Relaxed surfaces of CoSb (P63/mmc)

Miller indices refer to the conventional cell with roughly a = 3.9 Å, c = 5.2 Å. A slab's termination, or an adsorbate's site, needn't be the most stable one. Unless it was free, the lattice is the bulk crystal's, which may come from another functional.

A (20-21) slab (48 Co and 48 Sb atoms), relaxed in r2SCAN:
96
Lattice="11.0142 0 0 2.7032 15.2726 0 0 0 23.8306" pbc="T T F"
Sb 5.631 1.07 7.248
Sb 5.974 4.814 7.246
Sb 6.948 8.437 7.293
Sb 7.603 12.377 7.257
Sb 10.772 11.809 7.734
Co 8.816 10.129 7.936
Co 9.502 14.109 7.878
Co 7.458 2.831 7.993
Co 8.031 6.158 8.031
Sb 8.697 0.681 8.456
Sb 9.946 7.741 8.495
Sb 9.421 4.208 8.672
Sb 1.638 5.537 8.726
Sb 2.308 9.428 8.655
Co 6.503 10.583 8.734
Sb 2.99 13.205 8.692
Co 7.183 14.471 8.702
Sb 0.988 1.757 8.776
Co 5.099 3.008 8.812
Co 5.752 6.809 8.838
Co 10.865 9.891 9.424
Co 11.477 13.623 9.358
Co 3.348 7.251 9.611
Co 4.073 11.054 9.572
Co 4.734 14.855 9.643
Co 2.715 3.44 9.691
Sb 3.881 1.231 10.109
Sb 5.958 12.69 10.127
Co 10.621 0.032 10.173
Co 11.318 3.851 10.211
Sb 4.569 5.06 10.227
Co 11.983 7.643 10.185
Sb 5.241 8.892 10.166
Co 12.611 11.475 10.202
Sb 9.04 14.113 10.419
Sb 7.036 2.662 10.49
Sb 7.694 6.445 10.526
Sb 8.365 10.252 10.47
Co 8.244 0.451 11.039
Co 10.295 11.941 10.958
Co 9.593 8.089 11.088
Co 8.904 4.267 11.186
Sb 10.184 2.063 11.663
Sb 10.834 5.893 11.717
Co 5.781 0.889 11.849
Sb 11.51 9.672 11.84
Sb 12.237 13.554 11.768
Co 7.095 8.532 11.941
Co 7.86 12.335 11.877
Co 6.47 4.706 11.968
Sb 2.718 7.313 12.049
Sb 3.444 11.194 11.977
Sb 4.121 14.974 12.1
Sb 2.068 3.531 12.154
Co 3.348 1.327 12.63
Co 5.362 12.778 12.729
Co 4.007 5.144 12.779
Co 4.66 8.926 12.859
Sb 5.216 2.932 13.327
Sb 6.59 10.614 13.348
Sb 7.261 14.422 13.291
Sb 5.915 6.753 13.398
Sb 7.682 0.535 13.59
Co 0.934 1.743 13.605
Co 1.63 5.562 13.644
Co 2.344 9.392 13.615
Co 2.973 13.223 13.632
Sb 8.37 4.363 13.707
Sb 8.996 8.177 13.69
Sb 9.713 11.975 13.652
Co 9.536 2.155 14.124
Co 10.221 6.011 14.175
Co 10.881 9.813 14.246
Co 11.607 13.616 14.204
Co 4.09 10.975 14.393
Co 3.477 7.244 14.46
Co 7.153 2.586 15.006
Sb 11.263 3.837 15.04
Co 9.204 14.058 14.981
Sb 10.612 0.058 15.09
Sb 2.83 1.387 15.144
Co 7.772 6.395 15.116
Sb 11.965 7.662 15.125
Co 8.451 10.284 15.084
Sb 12.647 11.44 15.161
Sb 5.01 13.126 15.322
Sb 3.555 4.913 15.362
Co 4.793 2.762 15.824
Co 6.924 14.711 15.787
Co 5.453 6.758 15.939
Co 6.138 10.737 15.882
Sb 4.183 9.057 16.083
Sb 8.005 12.431 16.525
Sb 6.278 0.78 16.573
Sb 6.619 4.524 16.569
Sb 7.352 8.49 16.56

A (20-21) slab with H added as an adsorbate (48 Co, 1 H and 48 Sb atoms, net moment 0.2 μB), relaxed in r2SCAN with the first 50 atoms held:
97
Lattice="11.0142 0 0 2.7032 15.2726 0 0 0 23.8306" pbc="T T F"
Sb 5.631 1.07 5.998
Sb 5.974 4.814 5.996
Sb 6.948 8.437 6.043
Sb 7.603 12.377 6.007
Sb 10.772 11.809 6.484
Co 9.502 14.109 6.628
Co 7.458 2.831 6.743
Co 8.816 10.129 6.686
Co 8.031 6.158 6.781
Sb 8.697 0.681 7.206
Sb 9.946 7.741 7.245
Sb 9.421 4.208 7.422
Sb 2.308 9.428 7.405
Sb 2.99 13.205 7.442
Sb 0.988 1.757 7.526
Sb 1.638 5.537 7.476
Co 6.503 10.583 7.484
Co 7.183 14.471 7.452
Co 5.099 3.008 7.562
Co 5.752 6.809 7.588
Co 11.477 13.623 8.108
Co 10.865 9.891 8.174
Co 4.073 11.054 8.322
Co 2.715 3.44 8.441
Co 3.348 7.251 8.361
Co 4.734 14.855 8.393
Co 10.621 0.032 8.923
Sb 3.881 1.231 8.859
Co 11.983 7.643 8.935
Sb 5.241 8.892 8.916
Sb 5.958 12.69 8.877
Co 11.318 3.851 8.961
Sb 4.569 5.06 8.977
Co 12.611 11.475 8.952
Sb 7.036 2.662 9.24
Sb 8.365 10.252 9.22
Sb 9.04 14.113 9.169
Sb 7.694 6.445 9.276
Co 10.295 11.941 9.708
Co 8.244 0.451 9.789
Co 9.593 8.089 9.838
Co 8.904 4.267 9.936
Sb 10.184 2.063 10.413
Sb 10.834 5.893 10.467
Sb 12.237 13.554 10.518
Co 5.781 0.889 10.599
Sb 11.51 9.672 10.59
Co 7.86 12.335 10.627
Co 6.47 4.706 10.718
Co 7.095 8.532 10.691
Sb 3.452 11.205 10.725
Sb 2.725 7.317 10.785
Sb 2.071 3.521 10.915
Sb 4.141 14.977 10.851
Co 3.368 1.325 11.389
Co 3.999 5.151 11.524
Co 5.367 12.777 11.487
Co 4.674 8.93 11.612
Sb 7.287 14.407 12.036
Sb 5.214 2.95 12.07
Sb 6.605 10.623 12.11
Sb 5.924 6.743 12.153
Sb 7.699 0.533 12.292
Co 2.341 9.394 12.332
Co 0.992 1.727 12.401
Co 1.626 5.574 12.366
Sb 9.031 8.173 12.405
Sb 9.692 11.995 12.378
Co 2.969 13.24 12.355
Sb 8.356 4.347 12.474
Co 9.559 2.147 12.856
Co 10.224 5.994 12.924
Co 10.88 9.847 12.983
Co 11.59 13.623 12.987
Co 4.086 10.94 13.14
Co 3.507 7.305 13.188
Co 7.128 2.521 13.736
Sb 10.627 0.048 13.834
Sb 11.282 3.832 13.782
Sb 11.968 7.679 13.836
Co 8.479 10.241 13.83
Sb 12.663 11.453 13.838
Co 9.247 14.105 13.779
Co 7.808 6.448 13.853
Sb 3.007 1.346 13.952
Sb 3.445 5.009 14.114
Sb 4.874 13.103 14.073
H 10.747 13.819 14.344
Co 4.82 3.033 14.543
Co 6.877 14.425 14.463
Co 6.181 10.819 14.644
Co 5.465 6.689 14.7
Sb 4.25 9.056 14.864
Sb 5.914 0.831 15.25
Sb 6.823 4.532 15.291
Sb 7.31 8.5 15.334
Sb 8.183 12.359 15.266

A (20-21) slab (48 Co and 48 Sb atoms, net moment 0.6 μB), relaxed in r2SCAN with the first 50 atoms held:
96
Lattice="11.0142 0 0 2.7032 15.2726 0 0 0 23.8306" pbc="T T F"
Sb 5.631 1.07 5.998
Sb 5.974 4.814 5.996
Sb 6.948 8.437 6.043
Sb 7.603 12.377 6.007
Sb 10.772 11.809 6.484
Co 9.502 14.109 6.628
Co 7.458 2.831 6.743
Co 8.816 10.129 6.686
Co 8.031 6.158 6.781
Sb 8.697 0.681 7.206
Sb 9.946 7.741 7.245
Sb 9.421 4.208 7.422
Sb 2.308 9.428 7.405
Sb 2.99 13.205 7.442
Sb 0.988 1.757 7.526
Sb 1.638 5.537 7.476
Co 6.503 10.583 7.484
Co 7.183 14.471 7.452
Co 5.099 3.008 7.562
Co 5.752 6.809 7.588
Co 11.477 13.623 8.108
Co 10.865 9.891 8.174
Co 4.073 11.054 8.322
Co 2.715 3.44 8.441
Co 3.348 7.251 8.361
Co 4.734 14.855 8.393
Co 10.621 0.032 8.923
Sb 3.881 1.231 8.859
Co 11.983 7.643 8.935
Sb 5.241 8.892 8.916
Sb 5.958 12.69 8.877
Co 11.318 3.851 8.961
Sb 4.569 5.06 8.977
Co 12.611 11.475 8.952
Sb 7.036 2.662 9.24
Sb 8.365 10.252 9.22
Sb 9.04 14.113 9.169
Sb 7.694 6.445 9.276
Co 10.295 11.941 9.708
Co 8.244 0.451 9.789
Co 9.593 8.089 9.838
Co 8.904 4.267 9.936
Sb 10.184 2.063 10.413
Sb 10.834 5.893 10.467
Sb 12.237 13.554 10.518
Co 5.781 0.889 10.599
Sb 11.51 9.672 10.59
Co 7.86 12.335 10.627
Co 6.47 4.706 10.718
Co 7.095 8.532 10.691
Sb 3.448 11.198 10.725
Sb 2.715 7.312 10.788
Sb 2.064 3.519 10.915
Sb 4.119 14.971 10.865
Co 3.36 1.319 11.392
Co 3.998 5.149 11.518
Co 5.358 12.774 11.473
Co 4.669 8.92 11.609
Sb 7.263 14.404 12.037
Sb 5.211 2.949 12.071
Sb 6.593 10.621 12.107
Sb 5.924 6.741 12.153
Sb 7.708 0.534 12.327
Co 0.977 1.729 12.401
Co 1.623 5.571 12.372
Sb 9.028 8.166 12.405
Co 2.339 9.399 12.357
Sb 9.69 11.986 12.424
Co 2.953 13.215 12.376
Sb 8.352 4.354 12.474
Co 9.555 2.161 12.871
Co 10.222 5.991 12.93
Co 10.88 9.826 12.991
Co 11.603 13.614 12.973
Co 4.081 10.936 13.137
Co 3.505 7.295 13.184
Co 7.121 2.544 13.738
Co 9.195 14.108 13.725
Sb 10.626 0.053 13.849
Sb 11.288 3.834 13.795
Co 8.456 10.218 13.833
Co 7.799 6.448 13.86
Sb 11.965 7.669 13.864
Sb 12.649 11.433 13.919
Sb 2.975 1.356 13.95
Sb 3.454 4.994 14.101
Sb 4.891 13.095 14.058
Co 4.812 3.005 14.549
Co 6.866 14.466 14.513
Co 5.453 6.7 14.7
Co 6.173 10.814 14.651
Sb 4.221 9.06 14.869
Sb 5.991 0.829 15.272
Sb 6.798 4.536 15.3
Sb 7.293 8.497 15.344
Sb 8.199 12.358 15.275

A (20-21) slab with S added as an adsorbate (48 Co, 1 S and 48 Sb atoms, net moment 1.7 μB), relaxed in r2SCAN with the first 50 atoms held:
97
Lattice="11.0142 0 0 2.7032 15.2726 0 0 0 23.8306" pbc="T T F"
Sb 5.631 1.07 5.998
Sb 5.974 4.814 5.996
Sb 6.948 8.437 6.043
Sb 7.603 12.377 6.007
Sb 10.772 11.809 6.484
Co 9.502 14.109 6.628
Co 7.458 2.831 6.743
Co 8.816 10.129 6.686
Co 8.031 6.158 6.781
Sb 8.697 0.681 7.206
Sb 9.946 7.741 7.245
Sb 9.421 4.208 7.422
Sb 2.308 9.428 7.405
Sb 2.99 13.205 7.442
Sb 0.988 1.757 7.526
Sb 1.638 5.537 7.476
Co 6.503 10.583 7.484
Co 7.183 14.471 7.452
Co 5.099 3.008 7.562
Co 5.752 6.809 7.588
Co 11.477 13.623 8.108
Co 10.865 9.891 8.174
Co 4.073 11.054 8.322
Co 2.715 3.44 8.441
Co 3.348 7.251 8.361
Co 4.734 14.855 8.393
Co 10.621 0.032 8.923
Sb 3.881 1.231 8.859
Co 11.983 7.643 8.935
Sb 5.241 8.892 8.916
Sb 5.958 12.69 8.877
Co 11.318 3.851 8.961
Sb 4.569 5.06 8.977
Co 12.611 11.475 8.952
Sb 7.036 2.662 9.24
Sb 8.365 10.252 9.22
Sb 9.04 14.113 9.169
Sb 7.694 6.445 9.276
Co 10.295 11.941 9.708
Co 8.244 0.451 9.789
Co 9.593 8.089 9.838
Co 8.904 4.267 9.936
Sb 10.184 2.063 10.413
Sb 10.834 5.893 10.467
Sb 12.237 13.554 10.518
Co 5.781 0.889 10.599
Sb 11.51 9.672 10.59
Co 7.86 12.335 10.627
Co 6.47 4.706 10.718
Co 7.095 8.532 10.691
Sb 3.455 11.199 10.727
Sb 2.73 7.308 10.801
Sb 4.158 14.95 10.833
Sb 2.078 3.532 10.913
Co 3.353 1.326 11.381
Co 5.377 12.763 11.486
Co 4.014 5.149 11.556
Co 4.691 8.91 11.637
Sb 7.27 14.422 12.038
Sb 5.225 2.931 12.082
Sb 6.612 10.611 12.105
Sb 5.984 6.735 12.184
Sb 7.695 0.56 12.342
Co 0.932 1.701 12.316
Co 2.365 9.417 12.312
Sb 8.39 4.364 12.407
Sb 9.005 8.177 12.418
Sb 9.705 11.966 12.412
Co 2.982 13.235 12.374
Co 1.613 5.569 12.455
Co 9.555 2.185 12.858
Co 10.255 6.029 13.005
Co 10.892 9.815 12.996
Co 11.607 13.616 12.953
Co 4.102 10.985 13.145
Co 3.532 7.263 13.189
Co 9.224 14.068 13.712
Sb 10.6 0.072 13.822
Co 7.189 2.643 13.779
Sb 11.274 3.766 13.848
Co 8.462 10.233 13.844
Sb 2.814 1.375 13.89
Sb 12.049 7.749 13.879
Sb 12.661 11.439 13.884
Co 7.868 6.323 14.011
Sb 5.019 13.136 14.068
Sb 3.584 4.912 14.155
Co 6.947 14.716 14.535
Co 4.786 2.708 14.555
Co 6.168 10.786 14.624
Co 5.468 6.773 14.69
Sb 4.203 9.085 14.855
S 9.665 5.991 15.081
Sb 6.319 0.778 15.306
Sb 8.076 12.427 15.271
Sb 6.516 4.514 15.383
Sb 7.322 8.507 15.363

A (20-21) slab with S added as an adsorbate (48 Co, 1 S and 48 Sb atoms, net moment 1.5 μB), relaxed in r2SCAN with the first 50 atoms held:
97
Lattice="11.0142 0 0 2.7032 15.2726 0 0 0 23.8306" pbc="T T F"
Sb 5.631 1.07 5.998
Sb 5.974 4.814 5.996
Sb 6.948 8.437 6.043
Sb 7.603 12.377 6.007
Sb 10.772 11.809 6.484
Co 9.502 14.109 6.628
Co 7.458 2.831 6.743
Co 8.816 10.129 6.686
Co 8.031 6.158 6.781
Sb 8.697 0.681 7.206
Sb 9.946 7.741 7.245
Sb 9.421 4.208 7.422
Sb 2.308 9.428 7.405
Sb 2.99 13.205 7.442
Sb 0.988 1.757 7.526
Sb 1.638 5.537 7.476
Co 6.503 10.583 7.484
Co 7.183 14.471 7.452
Co 5.099 3.008 7.562
Co 5.752 6.809 7.588
Co 11.477 13.623 8.108
Co 10.865 9.891 8.174
Co 4.073 11.054 8.322
Co 2.715 3.44 8.441
Co 3.348 7.251 8.361
Co 4.734 14.855 8.393
Co 10.621 0.032 8.923
Sb 3.881 1.231 8.859
Co 11.983 7.643 8.935
Sb 5.241 8.892 8.916
Sb 5.958 12.69 8.877
Co 11.318 3.851 8.961
Sb 4.569 5.06 8.977
Co 12.611 11.475 8.952
Sb 7.036 2.662 9.24
Sb 8.365 10.252 9.22
Sb 9.04 14.113 9.169
Sb 7.694 6.445 9.276
Co 10.295 11.941 9.708
Co 8.244 0.451 9.789
Co 9.593 8.089 9.838
Co 8.904 4.267 9.936
Sb 10.184 2.063 10.413
Sb 10.834 5.893 10.467
Sb 12.237 13.554 10.518
Co 5.781 0.889 10.599
Sb 11.51 9.672 10.59
Co 7.86 12.335 10.627
Co 6.47 4.706 10.718
Co 7.095 8.532 10.691
Sb 3.461 11.17 10.73
Sb 2.732 7.301 10.805
Sb 2.065 3.532 10.904
Sb 4.122 14.979 10.855
Co 3.352 1.339 11.364
Co 5.351 12.799 11.526
Co 4.032 5.127 11.55
Co 4.675 8.919 11.622
Sb 5.241 2.916 12.127
Sb 6.602 10.622 12.103
Sb 7.276 14.435 12.088
Sb 5.935 6.747 12.152
Sb 7.726 0.525 12.278
Co 0.872 1.731 12.369
Co 1.651 5.555 12.401
Sb 9.013 8.187 12.434
Co 2.358 9.394 12.36
Sb 9.763 11.987 12.361
Co 2.97 13.207 12.414
Sb 8.403 4.35 12.456
Co 10.235 6.016 12.93
Co 9.62 2.13 12.998
Co 10.903 9.82 13.003
Co 11.702 13.618 13.031
Co 3.501 7.239 13.216
Co 4.105 10.982 13.158
Co 9.267 14.051 13.737
Sb 2.847 1.396 13.836
Co 7.211 2.554 13.761
Co 8.484 10.309 13.809
Sb 11.301 3.909 13.863
Co 7.798 6.4 13.85
Sb 11.989 7.657 13.865
Sb 10.692 0.025 13.971
Sb 12.671 11.387 13.974
Sb 3.603 4.883 14.12
Sb 5.081 13.141 14.134
Co 6.171 10.762 14.632
Co 4.864 2.67 14.709
Co 5.485 6.721 14.689
Co 7.029 14.783 14.667
Sb 4.249 9.044 14.83
Sb 6.711 4.512 15.294
Sb 7.388 8.498 15.287
Sb 8.068 12.418 15.269
Sb 7.14 0.618 15.386
S 4.842 1.018 16.238
